Relaxed surfaces of ZrSeSi2NbSb (P4/nmm)

Miller indices refer to the conventional cell with roughly a = 3.6 Å, c = 16.6 Å. A slab's termination, or an adsorbate's site, needn't be the most stable one. Unless it was free, the lattice is the bulk crystal's, which may come from another functional.

A (001) slab (2 Nb, 2 Sb, 2 Se, 4 Si and 2 Zr atoms), relaxed in r2SCAN:
12
Lattice="3.6414 0 0 0 3.6414 0 0 0 29.5974" pbc="T T F"
Se 0.91 0.91 7.408
Zr 2.731 2.731 8.535
Si 2.731 0.91 10.663
Si 0.91 2.731 10.663
Nb 0.91 0.91 12.648
Sb 2.731 2.731 13.847
Sb 0.91 0.91 15.75
Nb 2.731 2.731 16.949
Si 2.731 0.91 18.934
Si 0.91 2.731 18.934
Zr 0.91 0.91 21.062
Se 2.731 2.731 22.189

A (112) slab (10 Nb, 10 Sb, 10 Se, 20 Si and 10 Zr atoms), relaxed in r2SCAN:
60
Lattice="5.1497 0 0 0 17.4797 0 0 0 26.1118" pbc="T T F"
Sb 2.575 5.677 7.533
Se 0 14.381 7.565
Nb 0 4.694 7.711
Zr 2.575 13.565 7.836
Si 1.278 2.523 8.183
Si 3.871 2.523 8.183
Sb 0 7.874 8.236
Si 1.281 11.133 8.202
Si 3.868 11.133 8.202
Se 2.575 16.612 8.298
Zr 0 0.042 8.77
Nb 2.575 8.896 8.84
Nb 2.575 4.036 10.004
Zr 0 12.848 10.05
Sb 0 5.25 10.33
Se 2.575 13.845 10.389
Si 1.279 1.77 10.583
Si 3.871 1.77 10.583
Si 1.3 10.404 10.599
Si 3.85 10.404 10.599
Sb 2.575 6.951 10.807
Se 0 15.817 10.843
Zr 2.575 16.787 11.15
Nb 0 8.135 11.22
Nb 0 3.273 12.441
Zr 2.575 12.076 12.514
Sb 2.575 4.429 12.779
Se 0 13.063 12.764
Si 1.292 1.017 13.058
Si 3.858 1.017 13.058
Si 1.283 9.636 13.054
Si 3.867 9.636 13.054
Sb 0 6.224 13.332
Se 2.575 15.069 13.348
Zr 0 16.057 13.598
Nb 2.575 7.38 13.671
Nb 2.575 2.517 14.892
Zr 0 11.345 14.962
Sb 0 3.702 15.305
Se 2.575 12.315 15.268
Si 1.275 0.249 15.512
Si 3.875 0.249 15.512
Si 1.296 8.883 15.529
Si 3.854 8.883 15.529
Se 0 14.287 15.723
Sb 2.575 5.402 15.782
Nb 0 6.617 16.108
Zr 2.575 15.284 16.062
Nb 0 1.757 17.272
Zr 2.575 10.611 17.341
Se 0 11.521 17.814
Sb 2.575 2.778 17.876
Si 1.297 8.129 17.929
Si 3.853 8.129 17.929
Si 1.294 16.999 17.909
Si 3.856 16.999 17.909
Zr 0 14.568 18.276
Nb 2.575 5.959 18.4
Se 2.575 13.752 18.547
Sb 0 4.975 18.579

A (102) slab (8 Nb, 8 Sb, 8 Se, 16 Si and 8 Zr atoms), relaxed in r2SCAN:
48
Lattice="3.6414 0 0 0 18.2225 0 0 0 27.5246" pbc="T T F"
Sb 0.91 4.995 7.404
Se 0.91 14.151 7.458
Si 0.91 10.33 7.917
Si 0.91 1.152 8.069
Zr 2.731 12.52 8.717
Nb 2.731 3.067 8.769
Nb 0.91 7.89 8.778
Zr 0.91 16.71 8.919
Si 2.731 9.686 9.467
Si 2.731 0.534 9.627
Sb 2.731 5.944 9.756
Se 2.731 15.147 10.135
Se 0.91 12.536 10.809
Sb 0.91 3.493 10.855
Si 0.91 8.888 11.159
Si 0.91 18.07 11.371
Nb 0.91 6.341 12.029
Nb 2.731 1.66 12.117
Zr 2.731 10.871 12.055
Zr 0.91 15.397 12.2
Si 2.731 8.152 12.795
Si 2.731 17.377 13.049
Sb 2.731 4.518 13.249
Se 2.731 13.73 13.407
Se 0.91 11.073 14.118
Sb 0.91 2.062 14.275
Si 0.91 7.426 14.476
Si 0.91 16.651 14.73
Zr 2.731 9.405 15.325
Nb 0.91 4.92 15.408
Nb 2.731 0.239 15.496
Zr 0.91 13.932 15.469
Si 2.731 6.733 16.154
Si 2.731 15.914 16.366
Sb 2.731 3.087 16.67
Se 2.731 12.267 16.716
Se 0.91 9.656 17.389
Sb 0.91 0.636 17.768
Si 0.91 6.046 17.898
Si 0.91 15.117 18.058
Zr 2.731 8.092 18.606
Nb 2.731 16.912 18.747
Nb 0.91 3.514 18.755
Zr 0.91 12.283 18.807
Si 2.731 5.428 19.455
Si 2.731 14.473 19.608
Sb 2.731 1.585 20.12
Se 2.731 10.651 20.066

A (113) slab (10 Nb, 10 Sb, 10 Se, 20 Si and 10 Zr atoms), relaxed in r2SCAN:
60
Lattice="5.1497 0 0 2.5748 18.4035 0 0 0 26.0892" pbc="T T F"
Sb 2.575 6.019 7.537
Se 2.575 12.446 7.651
Zr 5.15 11.602 7.803
Si 1.287 9.134 7.888
Si 3.863 9.134 7.888
Nb 5.15 6.88 8.25
Sb 2.575 2.833 8.692
Se 5.15 14.553 8.665
Nb 5.15 1.728 8.829
Si 3.854 17.921 9.029
Si 6.445 17.921 9.029
Zr 2.575 15.381 9.263
Sb 5.15 4.555 9.787
Zr 2.575 10.588 9.919
Si 1.28 8.097 10.177
Si 3.869 8.097 10.177
Nb 2.575 5.744 10.424
Se 5.15 11.533 10.374
Nb 2.575 0.779 11.028
Se 2.575 13.411 11.075
Si 3.851 16.854 11.304
Si 6.448 16.854 11.304
Sb 5.15 1.882 11.523
Zr 5.15 14.332 11.513
Sb 2.575 3.545 12.184
Zr 5.15 9.489 12.261
Si 1.294 6.986 12.456
Si 3.855 6.986 12.456
Se 2.575 10.433 12.636
Nb 5.15 4.672 12.741
Nb 2.575 18.086 13.348
Se 5.15 12.324 13.453
Si 3.869 15.772 13.633
Si 6.43 15.772 13.633
Zr 2.575 13.269 13.828
Sb 2.575 0.809 13.905
Sb 5.15 2.472 14.566
Zr 2.575 8.426 14.576
Si 1.276 5.904 14.786
Si 3.874 5.904 14.786
Se 5.15 9.346 15.014
Nb 2.575 3.575 15.061
Se 2.575 11.225 15.716
Nb 5.15 17.013 15.665
Si 3.855 14.661 15.912
Si 6.444 14.661 15.912
Zr 5.15 12.17 16.17
Sb 2.575 18.202 16.302
Zr 5.15 7.376 16.826
Si 1.279 4.836 17.06
Si 3.871 4.836 17.06
Nb 5.15 2.626 17.26
Sb 2.575 1.521 17.398
Se 2.575 8.205 17.425
Nb 2.575 15.877 17.84
Si 3.862 13.623 18.201
Si 6.438 13.623 18.201
Zr 2.575 11.156 18.286
Se 5.15 10.311 18.439
Sb 5.15 16.738 18.552

A (113) slab (10 Nb, 10 Sb, 10 Se, 20 Si and 10 Zr atoms), relaxed in r2SCAN:
60
Lattice="5.1497 0 0 2.5748 18.4035 0 0 0 26.157" pbc="T T F"
Se 5.15 16.859 7.569
Nb 5.15 3.982 7.697
Sb 2.575 5.005 7.712
Si 1.275 1.778 7.88
Si 3.875 1.778 7.88
Zr 2.575 17.696 8.137
Sb 5.15 6.992 8.683
Se 5.15 13.339 8.832
Zr 2.575 12.543 8.989
Si 3.878 10.154 9.096
Si 6.421 10.154 9.096
Nb 2.575 7.877 9.425
Se 2.575 15.559 9.825
Nb 2.575 2.982 9.889
Si 1.281 0.661 10.145
Si 3.868 0.661 10.145
Zr 5.15 16.523 10.303
Sb 5.15 4.12 10.373
Sb 2.575 5.713 11.107
Zr 5.15 11.632 11.164
Si 1.305 9.148 11.382
Si 3.845 9.148 11.382
Se 2.575 12.568 11.564
Nb 5.15 6.831 11.677
Nb 5.15 1.862 12.179
Se 5.15 14.49 12.213
Si 3.866 17.938 12.456
Si 6.433 17.938 12.456
Zr 2.575 15.442 12.646
Sb 2.575 2.954 12.679
Sb 5.15 4.642 13.478
Zr 2.575 10.558 13.511
Si 1.283 8.062 13.701
Si 3.866 8.062 13.701
Se 5.15 11.509 13.944
Nb 2.575 5.734 13.978
Nb 2.575 0.766 14.479
Se 2.575 13.432 14.593
Si 3.845 16.852 14.775
Si 6.455 16.852 14.775
Sb 5.15 1.883 15.05
Zr 5.15 14.367 14.993
Sb 2.575 3.476 15.784
Zr 5.15 9.477 15.854
Si 1.294 6.935 16.012
Si 3.856 6.935 16.012
Nb 5.15 4.614 16.268
Se 2.575 10.44 16.332
Nb 2.575 18.122 16.732
Si 3.878 15.845 17.061
Si 6.421 15.845 17.061
Zr 2.575 13.457 17.168
Se 5.15 12.66 17.325
Sb 2.575 0.604 17.474
Zr 2.575 8.303 18.02
Si 1.3 5.818 18.277
Si 3.85 5.818 18.277
Sb 5.15 2.591 18.445
Nb 2.575 3.615 18.46
Se 5.15 9.141 18.588

A (214) slab (14 Nb, 14 Sb, 14 Se, 28 Si and 14 Zr atoms), relaxed in r2SCAN:
84
Lattice="8.1423 0 0 3.2569 17.9291 0 0 0 25.627" pbc="T T F"
Se 2.901 3.769 7.412
Sb 4.625 12.524 7.435
Si 3.764 7.395 7.968
Nb 6.786 14.217 8.058
Si 5.395 16.37 8.09
Zr 5.133 4.951 8.189
Zr 2.99 0.988 8.739
Si 6.081 7.66 8.717
Nb 4.465 9.749 8.727
Si 7.762 16.536 8.711
Se 7.71 4.506 8.769
Sb 6.955 11.077 8.78
Sb 9.404 13.453 8.753
Se 5.415 2.073 8.953
Zr 2.005 5.602 9.39
Si 8.498 7.958 9.37
Nb 3.733 14.716 9.439
Si 10.215 16.797 9.456
Si 2.798 8.232 10.098
Zr 7.707 1.492 10.237
Nb 9.344 10.366 10.181
Si 4.473 17.149 10.204
Sb 3.62 11.841 10.379
Se 2.011 2.732 10.513
Se 4.423 4.944 10.649
Sb 6.119 13.781 10.624
Si 5.26 8.518 10.898
Si 6.941 17.386 10.95
Zr 6.922 6.188 10.955
Nb 8.556 15.258 10.959
Si 7.72 8.818 11.628
Zr 4.49 2.082 11.655
Nb 6.086 10.961 11.655
Si 9.389 17.669 11.72
Sb 8.555 12.408 11.939
Se 1.226 5.572 12.016
Se 6.931 3.333 12.052
Sb 2.869 14.441 12.092
Si 1.999 9.134 12.383
Si 0.415 0.045 12.501
Zr 3.626 6.833 12.469
Nb 5.308 15.86 12.454
Si 4.47 9.421 13.126
Si 2.886 0.333 13.244
Zr 1.259 2.633 13.158
Nb 2.834 11.535 13.173
Sb 5.274 12.955 13.535
Se 3.66 3.895 13.611
Se 6.097 6.133 13.575
Sb 7.73 14.988 13.688
Si 6.896 9.726 13.907
Si 5.308 0.648 13.999
Zr 8.537 7.385 13.973
Nb 10.198 16.435 13.972
Si 7.768 0.948 14.729
Zr 6.106 3.278 14.672
Si 9.344 10.009 14.677
Nb 7.728 12.137 14.668
Se 8.604 4.522 14.978
Sb 10.165 13.614 15.003
Se 2.874 6.734 15.114
Sb 4.522 15.554 15.248
Zr 5.32 7.974 15.391
Si 3.669 10.247 15.423
Nb 6.94 17.029 15.446
Si 2.087 1.234 15.529
Zr 2.881 3.864 16.237
Si 6.07 10.599 16.171
Nb 4.409 12.679 16.188
Si 4.529 1.508 16.257
Se 7.613 7.393 16.674
Sb 9.33 16.318 16.847
Si 6.947 1.806 16.91
Se 5.318 4.96 16.858
Zr 1.896 8.478 16.888
Si 8.523 10.859 16.916
Sb 6.88 13.942 16.874
Nb 3.677 17.647 16.9
Zr 7.894 4.515 17.438
Si 2.747 11.026 17.537
Nb 9.499 13.178 17.569
Si 1.122 2.071 17.659
Se 1.984 5.697 18.215
Sb 3.517 14.872 18.192

A (203) slab (12 Nb, 12 Sb, 12 Se, 24 Si and 12 Zr atoms), relaxed in r2SCAN:
72
Lattice="3.6414 0 0 0 35.1485 0 0 0 26.2236" pbc="T T F"
Se 0.91 32.88 7.604
Si 0.91 2.878 7.788
Nb 2.731 4.692 8.308
Sb 0.91 23.873 8.385
Si 0.91 29.165 8.433
Zr 0.91 0.272 8.843
Sb 2.731 7.734 8.811
Se 0.91 14.803 9.093
Zr 2.731 31.388 9.05
Si 0.91 20.097 9.333
Si 2.731 2.389 9.376
Nb 0.91 26.815 9.515
Si 0.91 11.05 9.947
Nb 2.731 22.056 9.894
Si 2.731 28.666 10.039
Sb 0.91 5.611 10.184
Se 2.731 34.069 10.262
Zr 0.91 17.507 10.361
Zr 2.731 13.26 10.47
Sb 2.731 24.98 10.667
Si 2.731 19.606 10.937
Nb 0.91 8.553 10.98
Se 0.91 31.602 11.135
Si 0.91 1.933 11.159
Si 2.731 10.507 11.525
Nb 2.731 3.836 11.652
Se 2.731 16.042 11.679
Si 0.91 28.018 11.801
Sb 0.91 22.645 11.955
Zr 0.91 34.512 12.277
Sb 2.731 6.875 12.466
Zr 2.731 30.073 12.52
Se 0.91 13.523 12.551
Si 0.91 19.051 12.723
Si 2.731 1.438 12.898
Nb 0.91 25.585 12.886
Si 0.91 9.912 13.325
Nb 2.731 20.913 13.337
Si 2.731 27.448 13.501
Zr 0.91 16.425 13.704
Se 2.731 32.975 13.673
Sb 0.91 4.475 13.757
Zr 2.731 11.986 13.947
Sb 2.731 23.853 14.268
Si 2.731 18.48 14.422
Se 0.91 30.457 14.545
Nb 0.91 7.514 14.572
Si 0.91 0.843 14.699
Si 2.731 9.417 15.064
Se 2.731 14.897 15.089
Nb 2.731 2.796 15.244
Si 0.91 26.892 15.286
Sb 0.91 21.519 15.557
Zr 0.91 33.239 15.754
Zr 2.731 28.992 15.862
Sb 2.731 5.739 16.04
Se 0.91 12.429 15.962
Si 0.91 17.832 16.184
Si 2.731 0.3 16.277
Nb 0.91 24.443 16.33
Nb 2.731 19.683 16.708
Si 0.91 8.961 16.847
Si 2.731 26.401 16.89
Se 2.731 31.695 17.131
Zr 0.91 15.11 17.173
Sb 0.91 3.616 17.413
Zr 2.731 11.078 17.38
Si 2.731 17.333 17.791
Sb 2.731 22.626 17.839
Nb 0.91 6.658 17.915
Si 2.731 8.471 18.436
Se 2.731 13.619 18.62

A (223) slab (18 Nb, 18 Sb, 18 Se, 36 Si and 18 Zr atoms), relaxed in r2SCAN with the first 42 atoms held:
108
Lattice="5.1497 0 0 2.5748 34.2892 0 0 0 26.6144" pbc="T T F"
Sb 5.15 7.04 11.319
Zr 5.15 29.658 11.263
Si 1.287 1.787 11.426
Si 3.862 1.787 11.426
Se 2.575 30.653 11.493
Nb 2.575 8.206 11.588
Nb 2.575 20.862 11.872
Si 3.862 27.282 12.035
Si 6.437 27.282 12.035
Se 5.15 32.705 11.967
Sb 5.15 22.029 12.142
Zr 2.575 33.7 12.197
Zr 5.15 12.224 12.517
Sb 2.575 23.895 12.573
Se 2.575 13.218 12.747
Si 3.862 18.642 12.68
Si 6.437 18.642 12.68
Nb 5.15 25.061 12.843
Nb 2.575 3.428 13.126
Se 5.15 15.271 13.222
Si 1.287 9.847 13.289
Si 3.862 9.847 13.289
Sb 5.15 4.594 13.396
Zr 2.575 16.265 13.452
Sb 2.575 6.46 13.827
Zr 2.575 29.078 13.772
Si 1.287 1.207 13.934
Si 3.862 1.207 13.934
Se 5.15 30.073 14.002
Nb 5.15 7.626 14.097
Nb 5.15 20.282 14.381
Si 3.862 26.702 14.543
Si 6.437 26.702 14.543
Se 2.575 32.125 14.476
Sb 2.575 21.449 14.65
Zr 5.15 33.12 14.706
Zr 2.575 11.644 15.026
Sb 5.15 23.314 15.082
Si 3.862 18.062 15.189
Si 6.437 18.062 15.189
Se 5.15 12.638 15.256
Nb 2.575 24.481 15.351
Se 2.575 14.13 7.445
Zr 5.15 13.35 7.788
Si 3.863 19.729 7.868
Si 6.436 19.729 7.868
Sb 5.15 5.52 8.117
Se 5.15 16.435 8.091
Nb 2.575 4.501 8.34
Si 1.283 10.947 8.323
Si 3.866 10.947 8.323
Zr 2.575 17.376 8.49
Sb 2.575 7.7 8.635
Se 5.15 31.026 8.696
Si 1.299 2.37 8.978
Si 3.851 2.37 8.978
Zr 2.575 30.197 8.988
Nb 5.15 8.764 9.148
Sb 2.575 22.228 9.1
Se 2.575 33.298 9.335
Nb 5.15 21.32 9.457
Si 3.867 27.806 9.573
Si 6.433 27.806 9.573
Zr 5.15 34.218 9.743
Sb 5.15 24.591 9.91
Zr 2.575 12.809 10.039
Si 3.858 19.161 10.245
Si 6.441 19.161 10.245
Se 5.15 13.83 10.31
Nb 2.575 25.659 10.418
Nb 5.15 4.017 10.668
Se 2.575 15.784 10.674
Si 1.28 10.411 10.772
Si 3.87 10.411 10.772
Sb 2.575 5.259 10.905
Zr 5.15 16.768 10.92
Nb 5.15 2.854 15.604
Se 2.575 14.646 15.643
Si 1.281 9.264 15.802
Si 3.868 9.264 15.802
Zr 5.15 15.663 15.914
Sb 2.575 4.102 15.978
Zr 5.15 28.573 16.227
Sb 5.15 5.792 16.32
Si 1.288 0.632 16.471
Si 3.862 0.632 16.471
Nb 2.575 7.072 16.575
Se 2.575 29.488 16.644
Nb 2.575 19.705 16.812
Si 3.87 26.148 17.02
Si 6.43 26.148 17.02
Zr 2.575 32.51 16.995
Sb 5.15 20.773 17.319
Se 5.15 31.685 17.268
Zr 5.15 11.146 17.486
Si 3.866 17.517 17.634
Si 6.433 17.517 17.634
Nb 5.15 24.017 17.65
Nb 2.575 2.306 17.938
Se 2.575 12.074 17.876
Sb 2.575 23.056 17.923
Zr 2.575 15.115 18.167
Si 1.295 8.723 18.266
Si 3.855 8.723 18.266
Se 5.15 14.3 18.488
Sb 5.15 3.32 18.597
Nb 5.15 6.554 18.883
Sb 2.575 6.207 19.512

A (111) slab (8 Nb, 8 Sb, 8 Se, 16 Si and 8 Zr atoms), relaxed in r2SCAN:
48
Lattice="5.1497 0 0 2.5748 16.9012 0 0 0 24.8874" pbc="T T F"
Sb 5.15 9.698 7.097
Nb 2.575 9.977 7.932
Se 2.575 14.875 8.21
Si 1.302 3.395 8.293
Si 3.848 3.395 8.293
Zr 5.15 14.062 8.533
Se 2.575 0.141 8.646
Zr 5.15 1.076 9.017
Sb 5.15 5.88 9.316
Si 3.867 11.72 9.257
Si 6.432 11.72 9.257
Nb 2.575 5.053 9.843
Sb 2.575 8.11 9.888
Nb 5.15 9.54 10.135
Si 1.279 2.942 10.706
Si 3.871 2.942 10.706
Zr 2.575 13.615 10.883
Se 5.15 14.577 11.063
Se 2.575 16.522 11.289
Zr 2.575 0.61 11.468
Si 3.861 11.228 11.725
Si 6.438 11.228 11.725
Nb 5.15 4.723 12.182
Sb 5.15 7.783 12.368
Sb 2.575 5.98 12.52
Nb 2.575 9.04 12.705
Si 1.286 2.535 13.163
Si 3.863 2.535 13.163
Zr 5.15 13.153 13.419
Se 2.575 14.143 13.598
Se 5.15 16.088 13.825
Zr 5.15 0.148 14.004
Si 3.854 10.821 14.182
Si 6.446 10.821 14.182
Nb 2.575 4.223 14.752
Sb 5.15 5.653 14.999
Nb 5.15 8.71 15.044
Si 1.292 2.043 15.631
Si 3.857 2.043 15.631
Sb 2.575 7.883 15.572
Zr 2.575 12.687 15.871
Se 5.15 13.622 16.241
Zr 5.15 16.602 16.354
Si 3.877 10.368 16.594
Si 6.422 10.368 16.594
Se 2.575 15.79 16.677
Nb 5.15 3.786 16.955
Sb 2.575 4.065 17.791

A (223) slab (18 Nb, 18 Sb, 18 Se, 36 Si and 18 Zr atoms), relaxed in r2SCAN with the first 40 atoms held:
108
Lattice="5.1497 0 0 2.5748 34.2892 0 0 0 25.969" pbc="T T F"
Sb 2.575 5.174 10.887
Zr 5.15 16.845 10.943
Sb 5.15 7.04 11.319
Zr 5.15 29.658 11.263
Si 1.287 1.787 11.426
Si 3.862 1.787 11.426
Se 2.575 30.653 11.493
Nb 2.575 8.206 11.588
Nb 2.575 20.862 11.872
Si 3.862 27.282 12.035
Si 6.437 27.282 12.035
Se 5.15 32.705 11.967
Sb 5.15 22.029 12.142
Zr 2.575 33.7 12.197
Zr 5.15 12.224 12.517
Sb 2.575 23.895 12.573
Se 2.575 13.218 12.747
Si 3.862 18.642 12.68
Si 6.437 18.642 12.68
Nb 5.15 25.061 12.843
Nb 2.575 3.428 13.126
Se 5.15 15.271 13.222
Si 1.287 9.847 13.289
Si 3.862 9.847 13.289
Sb 5.15 4.594 13.396
Zr 2.575 16.265 13.452
Sb 2.575 6.46 13.827
Zr 2.575 29.078 13.772
Si 1.287 1.207 13.934
Si 3.862 1.207 13.934
Se 5.15 30.073 14.002
Nb 5.15 7.626 14.097
Nb 5.15 20.282 14.381
Si 3.862 26.702 14.543
Si 6.437 26.702 14.543
Se 2.575 32.125 14.476
Sb 2.575 21.449 14.65
Zr 5.15 33.12 14.706
Zr 2.575 11.644 15.026
Sb 5.15 23.314 15.082
Sb 2.575 26.039 7.276
Se 2.575 14.13 7.453
Zr 5.15 13.346 7.795
Si 3.858 19.73 7.867
Si 6.441 19.73 7.867
Sb 5.15 5.524 8.132
Se 5.15 16.453 8.11
Nb 5.15 26.288 8.098
Nb 2.575 4.48 8.32
Si 1.288 10.949 8.322
Si 3.861 10.949 8.322
Zr 2.575 17.386 8.499
Sb 2.575 7.704 8.641
Se 5.15 31.14 8.714
Si 1.302 2.35 8.962
Si 3.848 2.35 8.962
Sb 2.575 22.181 8.987
Zr 2.575 30.298 8.968
Nb 5.15 8.761 9.156
Se 2.575 33.3 9.323
Nb 5.15 21.324 9.458
Si 3.852 27.898 9.566
Si 6.447 27.898 9.566
Zr 5.15 34.214 9.744
Zr 2.575 12.814 10.048
Sb 5.15 24.34 9.968
Si 3.853 19.183 10.249
Si 6.447 19.183 10.249
Se 5.15 13.835 10.314
Nb 2.575 25.684 10.335
Nb 5.15 4.006 10.669
Se 2.575 15.812 10.684
Si 1.284 10.413 10.77
Si 3.866 10.413 10.77
Si 3.859 18.076 15.199
Si 6.441 18.076 15.199
Se 5.15 12.677 15.285
Nb 2.575 24.483 15.3
Nb 5.15 2.804 15.634
Si 1.278 9.306 15.72
Si 3.872 9.306 15.72
Se 2.575 14.654 15.655
Zr 5.15 15.675 15.921
Sb 2.575 4.149 16.001
Zr 5.15 28.565 16.225
Si 1.277 0.591 16.403
Si 3.873 0.591 16.403
Nb 2.575 7.164 16.511
Se 2.575 29.478 16.646
Nb 2.575 19.728 16.813
Sb 5.15 6.307 16.982
Si 3.877 26.139 17.007
Si 6.423 26.139 17.007
Zr 2.575 32.48 17.001
Sb 5.15 20.785 17.328
Se 5.15 31.638 17.255
Zr 5.15 11.103 17.47
Si 3.863 17.54 17.647
Si 6.436 17.54 17.647
Nb 5.15 24.009 17.649
Sb 2.575 22.965 17.837
Nb 2.575 2.201 17.871
Se 2.575 12.035 17.859
Si 1.284 8.758 18.102
Si 3.866 8.758 18.102
Zr 2.575 15.143 18.174
Se 5.15 14.359 18.516
Sb 5.15 2.45 18.693
